Relaxed crystal structures

YAu3Sc2O6 (P63/mcm), relaxed in HSE06:
{"group": "P6_3/mcm", "cell": {"a": 5.8, "c": 12.079}, "sites": [["Au", "6g", 0.3472, 0, 0.25], ["Sc", "4d", "1/3", "2/3", 0], ["Y", "2b", 0, 0, 0], ["O", "12k", 0.3506, 0, 0.0821]]}

AgAuSc2O4 (P-6m2), relaxed in HSE06:
{"group": "P-6m2", "cell": {"a": 3.232, "c": 12.236}, "sites": [["Au", "1c", "1/3", "2/3", 0], ["Ag", "1f", "2/3", "1/3", 0.5], ["Sc", "2g", 0, 0, 0.2478], ["O", "2h", "1/3", "2/3", 0.1666], ["O", "2i", "2/3", "1/3", 0.3305]]}

AgAu2Sc3O6 (Cmcm), relaxed in HSE06:
{"group": "Cmcm", "cell": {"a": 9.697, "b": 5.602, "c": 12.228}, "sites": [["Ag", "4c", 0, 0.331, 0.25], ["Au", "8g", 0.3322, 0.3345, 0.25], ["Sc", "4a", 0, 0, 0], ["Sc", "8e", 0.3359, 0, 0], ["O", "8f", 0, 0.3306, 0.0778], ["O", "16h", 0.332, 0.3347, 0.0839]]}

AgAu3Sc4O8 (P63/mmc), relaxed in HSE06:
{"group": "P6_3/mmc", "cell": {"a": 6.473, "c": 12.197}, "sites": [["Ag", "2d", "2/3", "1/3", 0.25], ["Au", "6h", 0.1658, 0.3316, 0.25], ["Sc", "2a", 0, 0, 0], ["Sc", "6g", 0.5, 0, 0], ["O", "4f", "2/3", "1/3", 0.0772], ["O", "12k", 0.1654, 0.3308, 0.0834]]}

AgAu3Sc4O8 (R-3m), relaxed in HSE06:
{"group": "R-3m", "cell": {"a": 6.471, "c": 18.295}, "sites": [["Ag", "3a", 0, 0, 0], ["Au", "9e", 0.5, 0, 0], ["Sc", "3b", 0, 0, 0.5], ["Sc", "9d", 0.5, 0, 0.5], ["O", "6c", 0, 0, 0.1152], ["O", "18h", 0.4987, 0.5013, 0.1111]]}

AgAu3Sc4O8 (Pmma), relaxed in HSE06:
{"group": "Pmma", "cell": {"a": 12.195, "b": 6.474, "c": 5.606}, "sites": [["Ag", "2e", 0.25, 0, 0.332], ["Au", "2f", 0.25, 0.5, 0.3333], ["Au", "4k", 0.25, 0.2509, 0.8342], ["Sc", "2a", 0, 0, 0], ["Sc", "2b", 0, 0.5, 0], ["Sc", "4h", 0, 0.2467, 0.5], ["O", "4i", 0.0777, 0, 0.331], ["O", "4j", 0.083, 0.5, 0.3331], ["O", "8l", 0.0833, 0.2517, 0.8346]]}
